Relaxed point defects in Ba2In2Si3O10S (Pca21)

Each is one defect in a periodic cell, named by the atoms that it adds and removes. Nearby atoms may have rearranged, and its site needn't be the most stable one. Unless it was free, the lattice is the bulk crystal's, which may come from another functional.

O in place of one Ba atom (Ba15In16O81S8Si24, charge -1, atomic moments summing to 0.7 μB), loosely relaxed in r2SCAN:
144
Lattice="0 5.3066 -8.8117 0 -5.3066 -8.8117 -23.1236 0 0" pbc="T T T"
S -3.532 -0.049 -16.11
S -15.085 0.039 -16.035
O -9.136 0.404 -14.757
Ba -18.118 0.728 -14.681
Ba -6.37 -0.736 -14.553
O -20.59 -0.512 -14.621
O -0.283 1.195 -14.136
O -11.818 -1.276 -14.032
O -20.425 2.317 -13.657
O -8.865 -2.42 -13.559
Ba -2.156 -0.674 -13.244
Ba -13.75 0.621 -13.191
In -21.659 0.611 -13.107
In -10.09 -0.636 -13.02
O -16.317 -0.381 -12.81
O -4.718 0.431 -12.761
Si -16.287 -1.977 -12.739
Si -4.737 2.028 -12.737
O -17.708 2.634 -12.686
O -17.706 -2.75 -12.565
O -6.086 -2.548 -12.268
O -22.83 -0.897 -12.3
O -11.255 0.945 -12.302
O -6.123 2.761 -12.301
S -8.017 -0.022 -11.691
In -19.564 2.734 -11.688
In -8.077 -2.878 -11.598
O -3.59 -2.757 -11.617
In -19.563 -2.392 -11.625
S -19.603 0.044 -11.63
In -8.098 2.43 -11.603
O -3.66 2.535 -11.57
O -15.41 -2.398 -11.377
O -1.132 2.529 -11.404
O -21.592 -3.03 -11.289
O -1.07 -2.796 -11.279
O -12.823 -2.595 -11.324
O -12.853 2.704 -11.338
O -15.47 2.887 -11.31
O -10.175 -2.165 -11.189
O -21.635 2.2 -11.208
O -10.197 3.159 -11.199
Si -11.345 -3.311 -11.09
Si -22.801 -1.948 -11.067
Si -11.362 2.007 -11.092
Si -22.83 3.307 -11.018
Si -2.431 -3.295 -10.561
Si -2.441 2.024 -10.569
Si -14.088 -1.986 -10.491
Si -14.108 3.315 -10.481
O -2.463 0.426 -10.379
O -13.996 -0.39 -10.341
Ba -5.134 -0.739 -10.16
Ba -16.761 0.667 -10.104
Ba -16.701 -4.512 -10.045
O -18.665 -2.643 -9.756
O -18.787 2.529 -9.724
O -11.33 -4.022 -9.635
O -7.634 -2.585 -9.565
O -22.822 -1.19 -9.641
O -11.335 1.307 -9.633
O -7.659 2.708 -9.57
O -22.933 3.766 -9.496
O -2.718 -2.382 -9.242
O -2.681 2.925 -9.24
O -14.302 -2.878 -9.148
O -14.261 2.437 -9.127
Ba -9.414 -0.607 -8.827
Ba -20.989 0.774 -8.826
Ba -9.424 4.688 -8.818
In -13.058 -4.654 -8.601
In -1.487 -0.654 -8.643
In -13.057 0.653 -8.6
In -1.4 4.727 -8.638
O -6.871 -4.922 -8.37
O -6.871 0.386 -8.373
Si -6.871 -3.324 -8.327
Si -18.433 -1.974 -8.297
O -18.439 -0.368 -8.309
Si -6.876 1.984 -8.336
Si -18.336 3.246 -8.329
O -18.107 4.808 -8.297
O -5.432 -2.594 -8.157
O -5.441 2.72 -8.179
O -0.385 -4.218 -8.025
O -11.883 -0.931 -7.908
O -0.351 0.895 -7.854
O -11.894 4.372 -7.893
O -17.014 2.404 -7.835
O -17.078 -2.71 -7.728
In -3.533 -2.913 -7.272
S -15.092 0.008 -7.261
S -3.558 -0.014 -7.278
In -3.523 2.43 -7.298
O -19.583 -2.419 -7.198
In -15.063 -2.429 -7.154
O -19.488 2.768 -7.212
In -15.073 2.885 -7.176
O -7.732 -2.861 -6.969
O -7.739 2.45 -6.979
O -10.322 -2.705 -6.941
O -10.334 2.595 -6.92
O -12.957 -3.14 -6.796
O -22.143 -2.268 -6.752
O -12.976 2.172 -6.766
O -22.006 2.697 -6.799
Si -0.304 -3.289 -6.731
O -1.569 -2.21 -6.741
Si -11.801 -1.987 -6.692
O -1.51 3.083 -6.738
Si -11.811 3.318 -6.674
Si -0.334 1.953 -6.639
Si -9.06 -3.305 -6.099
Si -20.704 -1.974 -6.096
Si -9.058 2.003 -6.095
Si -20.634 3.238 -6.128
O -9.126 0.405 -5.943
Ba -17.948 0.745 -5.806
Ba -6.361 -0.728 -5.738
O -20.554 -0.418 -5.659
O -4.26 -2.549 -5.302
O -4.269 2.768 -5.324
O -11.813 -1.279 -5.237
O -0.377 1.226 -5.187
O -15.353 -2.587 -5.079
O -15.501 2.582 -5.147
O -20.317 2.285 -4.822
O -8.884 -2.422 -4.749
Ba -2.145 -0.724 -4.401
Ba -13.752 0.594 -4.401
In -10.089 -0.633 -4.214
In -21.731 0.761 -4.178
O -4.692 0.437 -3.953
Si -16.266 -1.94 -3.894
O -16.331 -0.337 -3.878
Si -4.705 2.035 -3.935
O -11.257 0.944 -3.498
O -22.756 -0.83 -3.325
S -8.017 -0.021 -2.873
S -19.74 -0.071 -2.434
O -2.484 0.418 -1.568
O -14.001 -0.395 -1.525
Ba -5.126 -0.735 -1.351
O -20.353 -0.071 -1.036

O in place of one Si atom (Ba16In16O81S8Si23, charge +2, atomic moments summing to 1.6 μB), loosely relaxed in r2SCAN:
144
Lattice="0 5.3066 -8.8117 0 -5.3066 -8.8117 -23.1236 0 0" pbc="T T T"
S -3.582 -0.09 -16.188
S -15.115 0.103 -16.092
O -9.142 0.395 -14.796
O -20.679 -0.443 -14.721
Ba -17.83 0.791 -14.692
Ba -6.411 -0.79 -14.596
O -0.785 1.013 -14.091
O -11.858 -1.224 -14.013
In -21.924 0.766 -13.374
Ba -2.313 -0.822 -13.186
Ba -13.672 0.736 -13.232
In -10.057 -0.633 -13.046
O -4.719 0.372 -12.81
Si -4.702 1.968 -12.781
Si -16.325 -1.964 -12.689
O -16.436 -0.364 -12.706
O -19.777 0.881 -12.559
O -6.099 -2.574 -12.414
O -17.687 2.603 -12.377
O -6.09 2.73 -12.424
O -11.236 0.931 -12.283
O -17.68 -2.762 -12.236
O -22.52 -0.795 -12.153
In -8.046 -2.916 -11.671
S -8.005 -0.044 -11.709
In -8.043 2.392 -11.678
O -3.667 -2.854 -11.552
O -3.652 2.448 -11.567
In -19.555 3.015 -11.586
In -19.649 -2.598 -11.549
O -15.228 -2.426 -11.537
S -19.185 -0.08 -11.47
O -21.588 2.283 -11.53
O -15.242 2.852 -11.533
O -1.086 2.461 -11.363
O -1.129 -2.605 -11.309
O -12.7 -2.532 -11.294
O -12.7 2.788 -11.309
O -10.08 -2.191 -11.191
O -10.08 3.118 -11.197
Si -22.84 3.332 -11.174
Si -11.255 -3.314 -11.071
O -21.706 -3.093 -11.087
Si -11.259 2 -11.075
Si -22.82 -1.865 -10.99
Si -2.426 -3.309 -10.572
Si -2.431 1.93 -10.592
Si -14.004 -1.952 -10.532
Si -14.008 3.357 -10.544
O -2.406 0.339 -10.39
O -13.998 -0.356 -10.344
Ba -5.214 -0.8 -10.169
Ba -16.511 0.856 -10.063
O -7.458 -2.563 -9.68
O -7.465 2.742 -9.688
O -22.757 3.92 -9.671
O -11.274 -4.009 -9.609
O -11.273 1.311 -9.61
O -19.123 2.602 -9.618
O -22.814 -1.232 -9.513
O -19.32 -2.634 -9.435
O -2.645 2.832 -9.255
O -14.296 -2.857 -9.207
O -2.695 -2.466 -9.211
O -14.271 2.461 -9.205
Ba -21.129 0.835 -8.919
Ba -9.389 -0.702 -8.825
Ba -9.394 4.604 -8.829
In -1.498 4.616 -8.717
Ba -21.031 -4.65 -8.636
In -13.018 -4.603 -8.624
In -1.533 -0.68 -8.589
In -13.004 0.712 -8.608
O -18.482 -0.249 -8.512
O -6.884 -4.918 -8.396
Si -6.872 -3.322 -8.362
O -6.886 0.392 -8.393
Si -6.881 1.988 -8.367
O -18.442 4.928 -8.384
Si -18.446 -1.827 -8.327
Si -18.439 3.33 -8.318
O -17.052 -2.621 -8.101
O -17.006 2.622 -8.054
O -0.401 -4.384 -7.993
O -5.46 -2.586 -8.033
O -5.469 2.726 -8.048
O -11.923 -0.898 -7.89
O -11.931 4.407 -7.888
O -0.34 0.884 -7.823
In -3.53 -2.965 -7.277
S -3.582 -0.05 -7.305
S -15.092 0.09 -7.251
In -3.537 2.397 -7.299
In -15.061 -2.339 -7.25
In -15.066 2.977 -7.232
O -7.879 -2.824 -7.125
O -7.894 2.489 -7.135
O -19.379 2.825 -7.028
O -10.435 -2.738 -6.902
O -10.451 2.561 -6.892
O -21.949 2.703 -6.896
O -13.054 -3.061 -6.772
O -1.403 -2.194 -6.817
O -1.467 3.138 -6.839
O -19.021 -2.14 -6.702
Si -11.851 -1.94 -6.662
Si -0.32 2.003 -6.669
O -13.072 2.26 -6.747
Si -11.858 3.374 -6.654
Si -0.395 -3.474 -6.643
O -21.915 -3.218 -6.315
O -20.501 -0.278 -6.289
Si -9.111 -3.315 -6.149
O -20.312 -1.531 -6.07
Si -9.117 1.991 -6.147
Si -20.656 3.275 -6.089
O -9.139 0.394 -5.984
Ba -6.408 -0.788 -5.783
Ba -17.823 0.82 -5.784
O -15.745 -2.711 -5.283
O -4.123 -2.595 -5.303
O -15.826 2.649 -5.263
O -4.137 2.686 -5.295
O -11.859 -1.233 -5.207
O -0.372 1.376 -5.175
O -8.869 -2.425 -4.81
O -8.872 2.882 -4.809
O -20.476 2.397 -4.732
Ba -2.275 -0.74 -4.458
Ba -13.678 0.737 -4.407
In -10.061 -0.639 -4.237
O -4.723 0.365 -3.972
In -21.909 0.865 -3.989
Si -4.717 1.961 -3.954
Si -16.275 -1.963 -3.936
O -16.286 -0.366 -3.938
O -22.894 -0.854 -3.515
O -11.23 0.928 -3.47
S -19.653 0.084 -3.044
S -8.009 -0.041 -2.9
O -2.31 0.398 -1.658
O -14.027 -0.354 -1.547
Ba -5.228 -0.802 -1.387
Ba -16.637 0.766 -1.33

O in place of one Si atom (Ba16In16O81S8Si23, charge -2), loosely relaxed in r2SCAN:
144
Lattice="0 5.3066 -8.8117 0 -5.3066 -8.8117 -23.1236 0 0" pbc="T T T"
S -3.524 -0.099 -16.157
S -15.121 0.074 -16.07
O -20.653 -0.37 -14.754
O -9.143 0.393 -14.763
Ba -6.323 -0.821 -14.563
Ba -18.074 0.905 -14.536
O -0.254 1.099 -14.215
O -11.833 -1.248 -13.991
O -20.293 2.356 -13.629
Ba -2.122 -0.571 -13.159
Ba -13.752 0.718 -13.187
In -21.682 0.751 -13.058
In -10.066 -0.643 -13.018
O -16.266 -0.346 -12.753
O -4.733 0.301 -12.821
Si -16.283 -1.942 -12.721
Si -4.781 1.898 -12.703
O -6.254 2.601 -12.698
O -17.697 -2.667 -12.417
O -6.091 -2.557 -12.368
O -17.666 2.627 -12.363
O -22.758 -0.861 -12.263
O -11.238 0.922 -12.264
O -1.681 2.077 -11.808
In -8.058 2.393 -11.657
In -8.022 -2.902 -11.63
In -19.645 -2.327 -11.609
S -8.038 -0.059 -11.641
S -19.671 0.13 -11.596
In -19.658 2.967 -11.649
O -3.682 -2.873 -11.488
O -15.293 -2.438 -11.459
O -15.265 2.852 -11.441
O -12.728 -2.549 -11.282
O -12.711 2.764 -11.281
O -1.136 -2.681 -11.245
O -10.088 -2.226 -11.157
O -4.211 2.223 -11.163
Si -11.288 -3.333 -11.051
O -21.619 -2.994 -11.065
O -21.681 2.354 -11.052
O -10.088 3.092 -11.129
Si -22.825 -1.895 -11.025
Si -11.277 1.974 -11.043
O -22.483 3.595 -10.913
Si -2.659 1.82 -10.603
Si -2.43 -3.337 -10.519
Si -14.038 -1.964 -10.507
Si -14.016 3.345 -10.497
O -13.994 -0.366 -10.354
O -2.657 0.252 -10.171
Ba -16.832 0.807 -10.157
Ba -16.81 -4.461 -10.129
Ba -5.138 -0.814 -10.133
O -18.93 -2.705 -9.653
O -18.957 2.611 -9.666
O -7.41 2.76 -9.683
O -11.298 -4.041 -9.596
O -7.444 -2.582 -9.619
O -22.884 -1.151 -9.586
O -11.287 1.264 -9.588
O -22.591 3.909 -9.507
O -2.613 2.804 -9.27
O -14.27 -2.845 -9.163
O -2.75 -2.505 -9.158
O -14.225 2.47 -9.146
Ba -20.882 -4.519 -8.803
Ba -9.391 -0.707 -8.786
Ba -9.394 4.61 -8.8
Ba -21.002 0.729 -8.727
In -1.423 4.534 -8.739
In -13.064 -4.634 -8.6
In -1.526 -0.683 -8.555
In -13.057 0.666 -8.612
O -18.369 -0.376 -8.368
O -6.875 0.401 -8.386
Si -6.836 1.997 -8.358
O -6.887 -4.914 -8.326
Si -6.873 -3.317 -8.28
Si -18.412 3.338 -8.321
O -18.388 4.934 -8.344
Si -18.481 -1.97 -8.247
O -0.322 -4.442 -8.065
O -17.012 2.584 -7.958
O -5.432 2.716 -7.99
O -17.058 -2.732 -7.9
O -5.477 -2.59 -7.887
O -11.902 -0.913 -7.887
O -11.895 4.413 -7.854
O -0.335 0.816 -7.669
S -15.101 0.07 -7.259
In -3.506 -2.958 -7.156
In -15.119 -2.376 -7.202
In -3.47 2.35 -7.24
In -15.081 2.939 -7.205
O -7.914 -2.802 -7.078
O -19.521 -2.445 -7.077
S -3.497 -0.094 -7.061
O -7.874 2.495 -7.134
O -19.44 2.843 -7.106
O -21.934 -2.657 -7.045
O -10.456 -2.765 -6.9
O -10.414 2.574 -6.886
Si -0.242 -3.419 -6.811
O -1.451 -2.31 -6.836
O -21.987 2.759 -6.84
O -1.475 3.08 -6.76
O -13.065 -3.068 -6.741
Si -11.872 -1.954 -6.656
O -13.033 2.232 -6.729
Si -11.848 3.355 -6.637
Si -0.292 1.968 -6.546
O -20.421 -0.275 -6.168
Si -9.142 -3.316 -6.113
Si -9.088 2.002 -6.135
Si -20.658 3.347 -6.109
Si -20.933 -1.856 -5.957
O -9.117 0.404 -5.971
Ba -17.968 0.772 -5.767
Ba -6.294 -0.769 -5.739
O -4.15 2.698 -5.255
O -15.627 -2.686 -5.185
O -11.851 -1.226 -5.211
O -15.629 2.613 -5.201
O -3.962 -2.647 -5.084
O -0.246 1.399 -5.03
O -22.213 -1.332 -4.889
O -8.971 -2.435 -4.765
O -20.396 2.469 -4.767
O -8.85 2.876 -4.786
In -21.514 0.586 -4.439
Ba -13.752 0.711 -4.378
Ba -1.651 -1.056 -4.329
In -10.079 -0.623 -4.23
Si -16.262 -1.951 -3.876
O -16.241 -0.353 -3.911
O -4.795 0.371 -3.887
Si -4.695 1.961 -3.911
O -11.25 0.923 -3.463
S -8.031 -0.046 -2.864
S -19.601 0.095 -2.889
O -2.337 0.359 -1.606
O -13.985 -0.363 -1.533
Ba -5.119 -0.736 -1.341

O in place of one Si atom (Ba16In16O81S8Si23, charge -4), loosely relaxed in r2SCAN:
144
Lattice="0 5.3066 -8.8117 0 -5.3066 -8.8117 -23.1236 0 0" pbc="T T T"
S -3.985 -0.2 -16.212
S -15.18 0.078 -16.11
O -1.333 0.915 -16.084
O -20.679 -0.347 -14.794
O -9.058 0.379 -14.784
Ba -6.454 -0.808 -14.552
Ba -18.141 0.769 -14.361
O -11.812 -1.193 -13.971
O -0.198 1.632 -13.902
Ba -2.045 -0.44 -13.478
O -20.089 2.161 -13.435
Ba -13.786 0.705 -13.235
In -10.046 -0.66 -13.034
In -21.568 0.789 -13.044
O -4.711 0.316 -12.766
Si -4.676 1.912 -12.801
Si -16.292 -2.103 -12.723
O -16.228 -0.503 -12.74
O -6.128 2.643 -12.698
O -6.16 -2.68 -12.633
O -22.838 -0.849 -12.415
O -11.185 0.907 -12.277
O -17.643 -2.822 -12.212
O -17.521 2.556 -12.18
In -8.004 -2.957 -11.684
O -15.078 -2.643 -11.673
S -7.999 -0.097 -11.669
In -7.962 2.348 -11.69
In -19.64 2.88 -11.598
In -19.624 -2.488 -11.46
S -19.638 -0.085 -11.483
O -3.858 2.452 -11.458
O -15.057 2.76 -11.508
O -1.349 -2.599 -11.415
O -3.952 -2.932 -11.297
O -12.606 -2.56 -11.276
O -1.288 2.698 -11.258
O -21.85 -3.081 -11.166
O -10.006 -2.305 -11.174
Si -22.961 -1.883 -11.176
O -12.538 2.812 -11.204
Si -11.23 -3.406 -11.058
O -21.774 2.296 -11.112
O -9.941 2.964 -11.069
Si -11.193 1.904 -11.014
Si -22.917 3.422 -11.004
Si -14.007 -2.071 -10.57
Si -2.53 -3.261 -10.52
O -13.989 -0.46 -10.45
Si -2.56 2.03 -10.512
Si -13.912 3.301 -10.475
O -2.513 0.442 -10.34
Ba -16.768 0.673 -10.197
Ba -5.108 -0.751 -10.102
O -23.016 -1.125 -9.759
O -7.164 2.684 -9.755
O -7.304 -2.572 -9.714
O -11.219 -4.124 -9.609
O -11.262 1.131 -9.593
O -19.242 2.611 -9.552
O -22.981 4.139 -9.535
O -19.156 -2.785 -9.363
O -16.608 -2.061 -9.333
O -14.121 -2.895 -9.183
O -2.719 -2.381 -9.164
O -2.884 2.914 -9.185
O -14.128 2.407 -9.134
Ba -9.414 -0.795 -8.818
Ba -9.432 4.565 -8.838
Ba -20.903 -4.75 -8.704
In -13.107 0.5 -8.704
In -13.05 -4.641 -8.552
In -1.492 -0.584 -8.573
Ba -20.961 0.264 -8.605
In -1.623 4.641 -8.592
Si -18.045 -1.891 -8.542
O -6.96 -4.92 -8.423
O -18.383 -0.326 -8.425
O -6.95 0.347 -8.367
Si -6.809 -3.331 -8.35
Si -6.911 1.945 -8.321
Si -18.46 3.303 -8.31
O -18.379 4.901 -8.348
O -17.008 2.562 -8.214
O -5.399 -2.654 -7.918
O -11.859 -0.965 -7.873
O -0.393 1.039 -7.898
O -11.878 4.381 -7.824
O -5.626 2.618 -7.628
O -22.155 -2.993 -7.515
In -15.448 -2.479 -7.373
S -3.637 0.021 -7.308
O -8.17 2.474 -7.349
In -3.305 -3.12 -7.245
O -7.872 -2.8 -7.156
S -15.016 -0.018 -7.22
In -3.539 2.442 -7.151
In -15.209 2.885 -7.244
O -17.631 -2.504 -7.075
O -10.401 -2.792 -6.919
O -21.97 2.867 -6.852
O -19.302 2.879 -6.929
O -13.007 -3.186 -6.763
O -1.414 -1.936 -6.759
O -10.626 2.393 -6.782
O -1.479 3.201 -6.827
Si -0.317 -3.213 -6.653
Si -11.873 -2.044 -6.669
Si -0.268 2.069 -6.668
O -13.221 2.36 -6.574
Si -11.952 3.352 -6.58
O -20.347 -0.882 -6.322
Si -9.079 -3.332 -6.161
Si -9.202 1.944 -6.174
O -9.083 0.353 -5.977
O -20.816 0.493 -6.027
Si -20.624 3.352 -6.047
Ba -6.3 -0.789 -5.831
Ba -18.18 0.389 -5.79
O -15.861 2.48 -5.304
O -15.546 -2.737 -5.208
O -3.88 -2.736 -5.246
O -11.816 -1.332 -5.21
O -0.404 1.393 -5.205
O -3.871 2.705 -5.083
O -8.852 2.853 -4.866
O -8.869 -2.463 -4.803
O -20.498 2.634 -4.616
Ba -2.082 -0.646 -4.488
Ba -13.784 0.674 -4.411
In -10.067 -0.689 -4.274
In -21.72 0.792 -4.152
O -4.692 0.341 -3.974
Si -16.16 -2.044 -3.868
O -16.173 -0.444 -3.882
Si -4.686 1.943 -3.915
O -11.195 0.861 -3.482
O -22.883 -0.76 -3.352
S -8.012 -0.105 -2.894
S -19.627 0.076 -2.842
O -13.937 -0.411 -1.497
O -2.443 0.454 -1.505
Ba -5.164 -0.74 -1.396
Ba -16.801 0.694 -1.42

O in place of one Si atom (Ba16In16O81S8Si23, charge +1, atomic moments summing to 0.9 μB), loosely relaxed in r2SCAN:
144
Lattice="0 5.3066 -8.8117 0 -5.3066 -8.8117 -23.1236 0 0" pbc="T T T"
S -3.587 -0.073 -16.158
S -15.11 0.081 -16.108
O -20.713 -0.446 -14.78
O -9.13 0.391 -14.792
Ba -6.406 -0.789 -14.584
Ba -17.852 0.739 -14.597
O -0.771 1.063 -14.064
O -11.845 -1.242 -14.02
In -21.883 0.78 -13.369
Ba -2.287 -0.801 -13.18
Ba -13.687 0.728 -13.232
In -10.059 -0.644 -13.048
O -16.268 -0.397 -12.751
O -4.727 0.377 -12.798
Si -4.713 1.973 -12.77
Si -16.267 -1.992 -12.719
O -19.82 0.992 -12.706
O -6.115 2.729 -12.454
O -6.104 -2.574 -12.41
O -17.656 -2.754 -12.312
O -11.221 0.924 -12.29
O -17.656 2.604 -12.349
O -22.65 -0.809 -12.24
In -8.045 -2.919 -11.661
S -8.007 -0.05 -11.705
In -8.044 2.385 -11.671
In -19.612 -2.445 -11.605
O -15.209 2.835 -11.555
In -19.591 2.956 -11.634
O -3.672 -2.842 -11.539
O -15.211 -2.5 -11.541
O -3.712 2.459 -11.523
S -19.435 0.017 -11.385
O -21.656 2.299 -11.449
O -1.125 -2.642 -11.294
O -12.68 -2.535 -11.296
O -1.153 2.534 -11.343
O -12.675 2.788 -11.307
O -10.068 -2.207 -11.179
O -10.066 3.102 -11.179
Si -11.249 -3.329 -11.069
O -21.673 -3.039 -11.104
Si -11.251 1.983 -11.073
Si -22.874 3.36 -11.126
Si -22.822 -1.849 -11.026
Si -2.433 -3.309 -10.556
Si -2.469 1.959 -10.566
Si -13.997 3.343 -10.552
Si -14.002 -1.978 -10.543
O -14.008 -0.382 -10.366
O -2.434 0.366 -10.376
Ba -5.213 -0.795 -10.167
Ba -16.604 0.834 -10.14
O -7.444 -2.563 -9.673
O -7.446 2.744 -9.686
O -11.265 -4.036 -9.613
O -22.837 -1.194 -9.557
O -11.271 1.278 -9.616
O -19.125 2.66 -9.635
O -22.813 3.946 -9.62
O -19.258 -2.634 -9.486
O -14.269 -2.871 -9.207
O -2.71 -2.447 -9.206
O -14.256 2.447 -9.216
O -2.69 2.852 -9.224
Ba -21.108 0.862 -8.899
Ba -9.383 -0.703 -8.827
Ba -9.383 4.604 -8.827
In -1.51 4.632 -8.676
Ba -21.018 -4.597 -8.649
In -13.025 -4.627 -8.634
In -1.531 -0.67 -8.597
In -13.029 0.68 -8.636
O -18.461 -0.263 -8.45
O -6.881 -4.914 -8.384
O -6.882 0.394 -8.387
Si -6.873 1.99 -8.361
Si -6.865 -3.318 -8.349
Si -18.424 -1.846 -8.337
Si -18.441 3.348 -8.328
O -18.442 4.948 -8.347
O -17.027 -2.64 -8.126
O -17.008 2.626 -8.076
O -0.422 -4.358 -7.976
O -5.456 -2.583 -8.011
O -5.468 2.731 -8.026
O -11.907 -0.908 -7.899
O -11.908 4.398 -7.891
O -0.38 0.892 -7.817
In -3.512 -2.948 -7.256
In -15.068 -2.364 -7.258
S -3.588 -0.051 -7.3
S -15.102 0.071 -7.284
In -3.533 2.393 -7.272
In -15.067 2.954 -7.259
O -7.877 -2.816 -7.118
O -7.888 2.492 -7.131
O -19.386 2.814 -7.049
O -10.429 -2.748 -6.909
O -10.437 2.552 -6.9
O -21.963 2.689 -6.893
O -13.048 -3.071 -6.771
O -1.405 -2.173 -6.812
O -13.06 2.245 -6.762
O -1.476 3.132 -6.801
O -19.033 -2.236 -6.749
Si -11.851 -1.952 -6.67
Si -11.854 3.356 -6.663
Si -0.383 -3.449 -6.628
Si -0.324 1.992 -6.649
O -21.909 -3.185 -6.336
O -20.482 -0.329 -6.332
Si -9.109 -3.318 -6.146
Si -9.109 1.987 -6.146
Si -20.662 3.276 -6.112
O -20.267 -1.552 -6.045
O -9.124 0.39 -5.98
Ba -6.404 -0.787 -5.771
Ba -17.822 0.817 -5.781
O -15.734 -2.724 -5.29
O -4.108 -2.587 -5.277
O -15.762 2.589 -5.28
O -4.14 2.698 -5.28
O -11.843 -1.239 -5.218
O -0.348 1.352 -5.16
O -8.875 -2.43 -4.804
O -20.461 2.402 -4.754
O -8.866 2.876 -4.806
Ba -2.258 -0.729 -4.446
Ba -13.681 0.729 -4.417
In -10.061 -0.646 -4.237
O -16.252 -0.377 -3.953
O -4.723 0.373 -3.958
In -21.863 0.874 -3.958
Si -16.258 -1.974 -3.941
Si -4.714 1.969 -3.941
O -22.914 -0.809 -3.455
O -11.217 0.921 -3.476
S -19.644 0.062 -3.043
S -8.008 -0.045 -2.897
O -14.015 -0.369 -1.555
O -2.362 0.399 -1.622
Ba -5.223 -0.789 -1.37
Ba -16.687 0.757 -1.345

O in place of one Si atom (Ba16In16O81S8Si23, charge -1, atomic moments summing to 0.9 μB), loosely relaxed in r2SCAN:
144
Lattice="0 5.3066 -8.8117 0 -5.3066 -8.8117 -23.1236 0 0" pbc="T T T"
S -3.593 -0.059 -16.114
S -15.12 0.063 -16.063
O -20.61 -0.395 -14.81
O -9.135 0.396 -14.758
Ba -6.363 -0.812 -14.551
Ba -18.007 0.886 -14.557
O -0.248 1.056 -14.225
O -11.836 -1.246 -13.989
O -20.344 2.346 -13.586
Ba -2.157 -0.588 -13.164
In -21.636 0.622 -13.158
Ba -13.737 0.709 -13.194
In -10.069 -0.644 -13.016
O -16.283 -0.365 -12.754
O -4.745 0.323 -12.811
Si -16.289 -1.961 -12.722
Si -4.779 1.92 -12.699
O -6.238 2.645 -12.652
O -17.698 -2.695 -12.382
O -6.09 -2.592 -12.407
O -17.643 2.601 -12.395
O -22.773 -0.874 -12.264
O -11.233 0.926 -12.267
S -8.03 -0.058 -11.653
O -1.594 2.259 -11.742
In -8.067 2.389 -11.655
In -19.587 2.93 -11.662
In -8.024 -2.898 -11.634
In -19.632 -2.332 -11.601
S -19.688 0.132 -11.601
O -3.688 -2.854 -11.484
O -15.279 -2.452 -11.48
O -15.261 2.839 -11.437
O -1.134 -2.696 -11.253
O -12.721 -2.547 -11.283
O -12.707 2.768 -11.283
O -10.087 -2.222 -11.16
O -4.154 2.257 -11.184
Si -11.282 -3.333 -11.051
O -21.613 -3.005 -11.083
O -10.086 3.097 -11.133
Si -22.824 -1.911 -11.029
Si -11.274 1.977 -11.044
O -21.713 2.345 -10.927
O -22.624 3.373 -10.807
Si -2.615 1.888 -10.599
Si -2.44 -3.32 -10.516
Si -14.035 -1.971 -10.513
Si -14.011 3.34 -10.494
O -14.004 -0.373 -10.353
O -2.592 0.302 -10.231
Ba -16.766 -4.47 -10.117
Ba -5.155 -0.781 -10.138
Ba -16.777 0.765 -10.143
O -18.979 2.565 -9.678
O -7.409 2.762 -9.684
O -11.296 -4.041 -9.596
O -18.95 -2.698 -9.629
O -7.427 -2.566 -9.635
O -22.873 -1.18 -9.583
O -11.284 1.265 -9.591
O -22.644 3.885 -9.55
O -14.282 -2.857 -9.174
O -2.739 -2.477 -9.16
O -2.604 2.839 -9.241
O -14.219 2.456 -9.148
Ba -9.384 -0.705 -8.795
Ba -9.398 4.611 -8.801
Ba -20.838 -4.462 -8.737
Ba -20.947 0.62 -8.674
In -1.556 4.63 -8.652
In -13.06 -4.634 -8.597
In -1.521 -0.658 -8.586
In -13.049 0.663 -8.611
O -6.871 0.407 -8.381
Si -6.843 2.002 -8.355
O -18.403 4.904 -8.374
O -6.89 -4.901 -8.334
Si -6.875 -3.305 -8.291
O -18.361 -0.387 -8.344
Si -18.402 3.308 -8.349
Si -18.478 -1.982 -8.217
O -0.305 -4.442 -8.072
O -16.99 2.572 -8.017
O -5.437 2.724 -7.988
O -17.058 -2.749 -7.885
O -5.481 -2.567 -7.897
O -11.902 -0.919 -7.892
O -11.902 4.407 -7.854
O -0.331 0.847 -7.714
S -15.099 0.061 -7.261
In -3.528 -2.92 -7.158
In -15.102 -2.381 -7.209
In -3.484 2.367 -7.24
In -15.077 2.933 -7.21
O -7.915 -2.795 -7.088
S -3.507 -0.079 -7.127
O -7.881 2.5 -7.133
O -19.403 2.797 -7.116
O -21.952 -2.643 -6.997
O -19.525 -2.453 -7.045
O -10.452 -2.766 -6.901
O -10.422 2.569 -6.883
O -21.96 2.759 -6.884
Si -0.259 -3.421 -6.799
O -13.057 -3.08 -6.755
O -1.464 -2.316 -6.824
O -1.458 3.125 -6.791
Si -11.869 -1.959 -6.66
O -13.04 2.23 -6.721
Si -0.284 1.999 -6.59
Si -11.853 3.353 -6.634
Si -9.137 -3.314 -6.117
O -20.427 -0.276 -6.123
Si -9.094 2.002 -6.135
Si -20.624 3.315 -6.143
O -9.119 0.404 -5.969
Si -20.974 -1.839 -5.895
Ba -17.929 0.754 -5.761
Ba -6.333 -0.758 -5.74
O -15.598 -2.686 -5.188
O -11.855 -1.231 -5.214
O -15.679 2.591 -5.22
O -4.101 2.72 -5.249
O -3.962 -2.63 -5.085
O -0.253 1.431 -5.073
O -8.955 -2.428 -4.771
O -22.249 -1.312 -4.834
O -20.391 2.474 -4.774
O -8.852 2.881 -4.789
Ba -1.782 -0.933 -4.389
In -21.538 0.618 -4.434
Ba -13.74 0.713 -4.383
In -10.084 -0.627 -4.233
Si -16.236 -1.961 -3.879
O -16.248 -0.364 -3.897
O -4.719 0.368 -3.924
Si -4.674 1.962 -3.925
O -11.246 0.923 -3.464
S -8.033 -0.04 -2.867
S -19.671 0.058 -2.835
O -2.353 0.376 -1.585
O -13.992 -0.369 -1.525
Ba -5.18 -0.739 -1.351
